Relaxed structures: P-4m2 InGaAs2(100) [zincblende (110)] on P63/mmc CaIn2P2(10-10)

3 cells of InGaAs2(100) on 1 of CaIn2P2(10-10), with [010] along [1-210]; the film is strained by −2.1% and −2.2% in the plane and +1.6% along its normal. The learned potential PET-MAD placed the film on the substrate, for up to three pairs of terminations. DFT then relaxed up to 6 Å on each side of the interface, with the rest of the substrate held and the rest of the film rigid, and the same atoms of each slab alone.

The interface (36 As, 14 Ca, 18 Ga, 46 In and 28 P atoms), relaxed in r2SCAN+rVV10:
142
Lattice="4.0356 0 0 0 17.422 0 0 0 64" pbc="T T F"
In 0 14.463 6.539
In 4.032 11.68 6.554
P 2.015 10.34 7.242
P 2.017 15.808 7.23
Ca 4.033 0.169 8.574
Ca 4.033 8.543 8.575
P 2.014 1.776 9.602
P 2.016 6.936 9.597
In 2.015 11.673 9.624
In 2.017 14.475 9.617
In 4.032 2.977 10.691
In 4.035 5.742 10.688
P 4.033 10.515 10.769
P 4.034 15.623 10.768
Ca 2.016 0.076 11.934
Ca 2.015 8.633 11.932
P 0 1.789 13.11
P 0 6.922 13.11
In 0 11.677 13.11
In 0 14.456 13.11
In 2.018 2.966 14.275
In 2.018 5.745 14.275
P 2.018 10.5 14.275
P 2.018 15.633 14.275
Ca 0 0 15.44
Ca 0 8.711 15.44
P 2.018 1.789 16.605
P 2.018 6.922 16.605
In 2.018 11.677 16.605
In 2.018 14.456 16.605
In 0 2.966 17.77
In 0 5.745 17.77
P 0 10.5 17.77
P 0 15.633 17.77
Ca 2.018 0 18.935
Ca 2.018 8.711 18.935
P 0 1.789 20.1
P 0 6.922 20.1
In 0 11.677 20.1
In 0 14.456 20.1
In 2.018 2.966 21.265
In 2.018 5.745 21.265
P 2.018 10.5 21.265
P 2.018 15.633 21.265
Ca 0 0 22.43
Ca 0 8.711 22.43
P 2.018 1.789 23.595
P 2.018 6.922 23.595
In 2.018 11.677 23.595
In 2.018 14.456 23.595
In 0 2.966 24.76
In 0 5.745 24.76
P 0 10.5 24.76
P 0 15.633 24.76
Ca 2.018 8.781 25.949
Ca 2.018 17.354 25.949
P 0.001 1.792 27.086
P 0.001 6.917 27.084
In 0.001 11.66 27.192
In 0.001 14.483 27.196
In 2.019 2.949 28.238
In 2.019 5.741 28.215
P 2.019 10.49 28.299
P 2.019 15.653 28.3
Ca 0.001 8.827 29.326
Ca 0.001 17.318 29.328
P 2.019 6.994 30.542
P 2.021 1.728 30.575
In 0.001 5.747 31.461
In 0.003 2.94 31.563
As 0.019 13.291 33.775
As 0.018 7.485 33.863
As 0.013 1.585 33.977
Ga 2.037 12.223 34.623
Ga 2.031 0.458 34.657
Ga 2.036 6.404 34.692
In 0.018 14.58 36.089
In 0.018 3.038 36.195
In 0.019 8.853 36.167
As 2.036 4.66 36.35
As 2.037 10.487 36.321
As 2.035 16.217 36.37
As 0.018 1.536 38.339
As 0.018 7.357 38.332
As 0.018 13.169 38.327
Ga 2.036 0.161 38.422
Ga 2.036 5.981 38.425
Ga 2.036 11.789 38.417
In 0.017 3.047 40.478
As 2.036 4.651 40.479
In 0.017 8.854 40.478
As 2.036 10.459 40.479
In 0.017 14.662 40.478
As 2.036 16.266 40.479
Ga 2.036 0.15 42.575
As 0.018 1.518 42.575
Ga 2.036 5.957 42.575
As 0.018 7.326 42.575
Ga 2.036 11.765 42.575
As 0.018 13.133 42.575
In 0.017 3.047 44.671
As 2.036 4.651 44.672
In 0.017 8.854 44.671
As 2.036 10.459 44.672
In 0.017 14.662 44.671
As 2.036 16.266 44.672
Ga 2.036 0.15 46.769
As 0.018 1.518 46.768
Ga 2.036 5.957 46.769
As 0.018 7.326 46.768
Ga 2.036 11.765 46.769
As 0.018 13.133 46.768
In 0.017 3.047 48.864
As 2.036 4.651 48.865
In 0.017 8.854 48.864
As 2.036 10.459 48.865
In 0.017 14.662 48.864
As 2.036 16.266 48.865
Ga 2.036 0.15 50.962
As 0.018 1.518 50.961
Ga 2.036 5.957 50.962
As 0.018 7.326 50.961
Ga 2.036 11.765 50.962
As 0.018 13.133 50.961
In 0.019 3.062 53.037
In 0.019 8.87 53.037
In 0.019 14.677 53.037
As 2.037 4.681 53.07
As 2.037 10.489 53.07
As 2.037 16.296 53.07
As 0.023 1.518 55.149
As 0.023 7.325 55.149
As 0.023 13.132 55.149
Ga 2.041 0.139 55.219
Ga 2.041 5.946 55.219
Ga 2.041 11.754 55.219
In 0.014 3.474 56.816
In 0.014 9.281 56.816
In 0.014 15.089 56.816
As 2.034 4.909 57.463
As 2.034 10.717 57.463
As 2.034 16.524 57.463

The strained slab of P-4m2 InGaAs2(100) [zincblende (110)] alone (36 As, 18 Ga and 18 In atoms), relaxed in r2SCAN+rVV10:
72
Lattice="4.0356 0 0 0 17.422 0 0 0 38.4" pbc="T T F"
As 0.016 1.666 7.394
As 0.016 7.473 7.394
As 0.016 13.28 7.394
Ga 2.034 0.572 8.207
Ga 2.034 6.379 8.206
Ga 2.034 12.187 8.206
In 0.018 3.031 9.67
In 0.018 8.839 9.669
In 0.018 14.646 9.67
As 2.036 4.65 9.902
As 2.036 10.457 9.902
As 2.036 16.265 9.903
As 0.018 1.569 11.875
As 0.018 7.377 11.875
As 0.018 13.184 11.875
Ga 2.035 0.19 11.968
Ga 2.035 5.997 11.967
Ga 2.035 11.805 11.967
In 0.016 3.067 14.02
As 2.034 4.671 14.021
In 0.016 8.874 14.02
As 2.034 10.479 14.021
In 0.016 14.681 14.02
As 2.034 16.286 14.021
Ga 2.035 0.17 16.117
As 0.017 1.538 16.117
Ga 2.035 5.978 16.117
As 0.017 7.346 16.117
Ga 2.035 11.785 16.117
As 0.017 13.153 16.117
In 0.016 3.067 18.213
As 2.034 4.671 18.214
In 0.016 8.874 18.213
As 2.034 10.479 18.214
In 0.016 14.681 18.213
As 2.034 16.286 18.214
Ga 2.035 0.17 20.31
As 0.017 1.538 20.31
Ga 2.035 5.978 20.31
As 0.017 7.346 20.31
Ga 2.035 11.785 20.31
As 0.017 13.153 20.31
In 0.016 3.067 22.406
As 2.034 4.671 22.407
In 0.016 8.874 22.406
As 2.034 10.479 22.407
In 0.016 14.681 22.406
As 2.034 16.286 22.407
Ga 2.035 0.17 24.504
As 0.017 1.538 24.503
Ga 2.035 5.978 24.504
As 0.017 7.346 24.503
Ga 2.035 11.785 24.504
As 0.017 13.153 24.503
In 0.017 3.082 26.579
As 2.036 4.701 26.612
In 0.017 8.889 26.579
As 2.036 10.509 26.612
In 0.017 14.697 26.579
As 2.036 16.316 26.612
As 0.022 1.538 28.691
As 0.022 7.345 28.691
As 0.022 13.152 28.691
Ga 2.04 0.159 28.761
Ga 2.04 5.966 28.761
Ga 2.04 11.774 28.761
In 0.013 3.494 30.358
In 0.013 9.301 30.358
In 0.013 15.109 30.358
As 2.032 4.929 31.005
As 2.032 10.737 31.005
As 2.032 16.544 31.005

The interface (36 As, 14 Ca, 18 Ga, 46 In and 28 P atoms), relaxed in r2SCAN+rVV10:
142
Lattice="4.0356 0 0 0 17.422 0 0 0 64" pbc="T T F"
In 4.032 11.68 6.58
In 0 14.463 6.566
P 2.015 10.34 7.268
P 2.017 15.808 7.257
Ca 4.033 0.169 8.601
Ca 4.033 8.543 8.601
P 2.014 1.776 9.629
P 2.016 6.936 9.624
In 2.015 11.673 9.65
In 2.017 14.475 9.643
In 4.032 2.977 10.718
In 4.035 5.742 10.715
P 4.033 10.515 10.795
P 4.034 15.623 10.794
Ca 2.016 0.076 11.961
Ca 2.015 8.633 11.958
P 0 1.789 13.137
P 0 6.922 13.137
In 0 11.677 13.137
In 0 14.456 13.137
In 2.018 2.966 14.302
In 2.018 5.745 14.302
P 2.018 10.5 14.302
P 2.018 15.633 14.302
Ca 0 0 15.466
Ca 0 8.711 15.466
P 2.018 1.789 16.631
P 2.018 6.922 16.631
In 2.018 11.677 16.631
In 2.018 14.456 16.631
In 0 2.966 17.797
In 0 5.745 17.797
P 0 10.5 17.797
P 0 15.633 17.797
Ca 2.018 0 18.961
Ca 2.018 8.711 18.961
P 0 1.789 20.126
P 0 6.922 20.126
In 0 11.677 20.126
In 0 14.456 20.126
In 2.018 2.966 21.291
In 2.018 5.745 21.291
P 2.018 10.5 21.291
P 2.018 15.633 21.291
Ca 0 0 22.456
Ca 0 8.711 22.456
P 2.018 1.789 23.621
P 2.018 6.922 23.621
In 2.018 11.677 23.621
In 2.018 14.456 23.621
In 0 2.966 24.786
In 0 5.745 24.786
P 0 10.5 24.786
P 0 15.633 24.786
Ca 2.013 8.782 25.976
Ca 2.023 17.348 25.973
P 0.012 1.783 27.113
P 4.026 6.906 27.116
In 4.025 11.662 27.22
In 0.007 14.48 27.225
In 2.007 5.721 28.237
In 2.034 2.925 28.274
P 2.005 10.488 28.33
P 2.027 15.654 28.334
Ca 4.014 8.829 29.356
Ca 0.017 17.313 29.351
P 1.964 6.982 30.549
P 2.053 1.714 30.632
In 3.978 5.734 31.484
In 0.038 2.936 31.623
As 0.256 7.781 33.839
As 0.165 13.471 33.784
As 0.124 1.734 34.038
In 2.142 0.176 34.206
In 2.268 6.181 34.173
In 2.183 12.016 34.4
Ga 0.158 14.455 36.05
As 2.181 4.349 36.053
Ga 0.178 8.692 36.118
As 2.195 10.094 36.121
As 2.173 15.852 36.111
Ga 0.157 2.968 36.165
In 2.187 0.011 38.205
As 0.17 1.636 38.228
In 2.184 5.823 38.214
As 0.167 7.438 38.237
In 2.187 11.636 38.232
As 0.168 13.254 38.221
Ga 0.166 2.931 40.324
As 2.184 4.299 40.323
Ga 0.166 8.738 40.324
As 2.184 10.106 40.323
Ga 0.166 14.545 40.324
As 2.184 15.913 40.323
In 2.183 0.02 42.42
As 0.166 1.625 42.421
In 2.183 5.827 42.42
As 0.166 7.432 42.421
In 2.183 11.635 42.42
As 0.166 13.239 42.421
Ga 0.166 2.931 44.517
As 2.184 4.299 44.516
Ga 0.166 8.738 44.517
As 2.184 10.106 44.516
Ga 0.166 14.545 44.517
As 2.184 15.913 44.516
In 2.183 0.02 46.613
As 0.166 1.625 46.614
In 2.183 5.827 46.613
As 0.166 7.432 46.614
In 2.183 11.635 46.613
As 0.166 13.239 46.614
Ga 0.166 2.931 48.71
As 2.184 4.299 48.709
Ga 0.166 8.738 48.71
As 2.184 10.106 48.709
Ga 0.166 14.545 48.71
As 2.184 15.913 48.709
In 2.183 0.02 50.806
As 0.166 1.625 50.807
In 2.183 5.827 50.806
As 0.166 7.432 50.807
In 2.183 11.635 50.806
As 0.166 13.239 50.807
Ga 0.169 2.953 52.864
As 2.187 4.332 52.942
Ga 0.169 8.76 52.864
As 2.187 10.14 52.942
Ga 0.169 14.567 52.864
As 2.187 15.947 52.942
As 0.17 1.61 54.926
As 0.17 7.417 54.926
As 0.17 13.225 54.926
In 2.189 5.793 55.153
In 2.189 11.601 55.153
In 2.189 17.408 55.153
Ga 0.163 3.327 56.63
Ga 0.163 9.134 56.63
Ga 0.163 14.941 56.63
As 2.182 4.426 57.431
As 2.182 10.233 57.431
As 2.182 16.04 57.431

The strained slab of P-4m2 InGaAs2(100) [zincblende (110)] alone (36 As, 18 Ga and 18 In atoms), relaxed in r2SCAN+rVV10:
72
Lattice="4.0356 0 0 0 17.422 0 0 0 38.4" pbc="T T F"
As 0.155 1.854 7.391
As 0.155 7.661 7.391
As 0.155 13.468 7.391
In 2.173 0.418 8.029
In 2.173 6.225 8.029
In 2.173 12.032 8.029
Ga 0.158 2.884 9.634
Ga 0.158 8.691 9.634
Ga 0.158 14.499 9.634
As 2.176 4.272 9.702
As 2.176 10.079 9.702
As 2.176 15.886 9.702
In 2.174 0.01 11.815
As 0.157 1.631 11.786
In 2.174 5.818 11.815
As 0.157 7.439 11.786
In 2.174 11.625 11.815
As 0.157 13.246 11.786
Ga 0.156 2.905 13.898
As 2.175 4.273 13.897
Ga 0.156 8.712 13.898
As 2.175 10.08 13.897
Ga 0.156 14.52 13.898
As 2.175 15.888 13.897
As 0.156 1.599 15.994
In 2.173 5.802 15.993
As 0.156 7.406 15.994
In 2.173 11.609 15.993
As 0.156 13.213 15.994
In 2.173 17.416 15.993
Ga 0.156 2.905 18.091
As 2.175 4.273 18.09
Ga 0.156 8.712 18.091
As 2.175 10.08 18.09
Ga 0.156 14.52 18.091
As 2.175 15.888 18.09
As 0.156 1.599 20.188
In 2.173 5.802 20.186
As 0.156 7.406 20.188
In 2.173 11.609 20.186
As 0.156 13.213 20.188
In 2.173 17.416 20.186
Ga 0.156 2.905 22.284
As 2.175 4.273 22.283
Ga 0.156 8.712 22.284
As 2.175 10.08 22.283
Ga 0.156 14.52 22.284
As 2.175 15.888 22.283
As 0.156 1.599 24.381
In 2.173 5.802 24.38
As 0.156 7.406 24.381
In 2.173 11.609 24.38
As 0.156 13.213 24.381
In 2.173 17.416 24.38
Ga 0.159 2.927 26.438
Ga 0.159 8.734 26.438
Ga 0.159 14.542 26.438
As 2.177 4.307 26.516
As 2.177 10.114 26.516
As 2.177 15.921 26.516
As 0.16 1.584 28.5
As 0.16 7.392 28.5
As 0.16 13.199 28.5
In 2.179 5.768 28.726
In 2.179 11.575 28.726
In 2.179 17.383 28.726
Ga 0.153 3.301 30.204
Ga 0.153 9.109 30.204
Ga 0.153 14.916 30.204
As 2.172 4.4 31.004
As 2.172 10.207 31.004
As 2.172 16.015 31.004
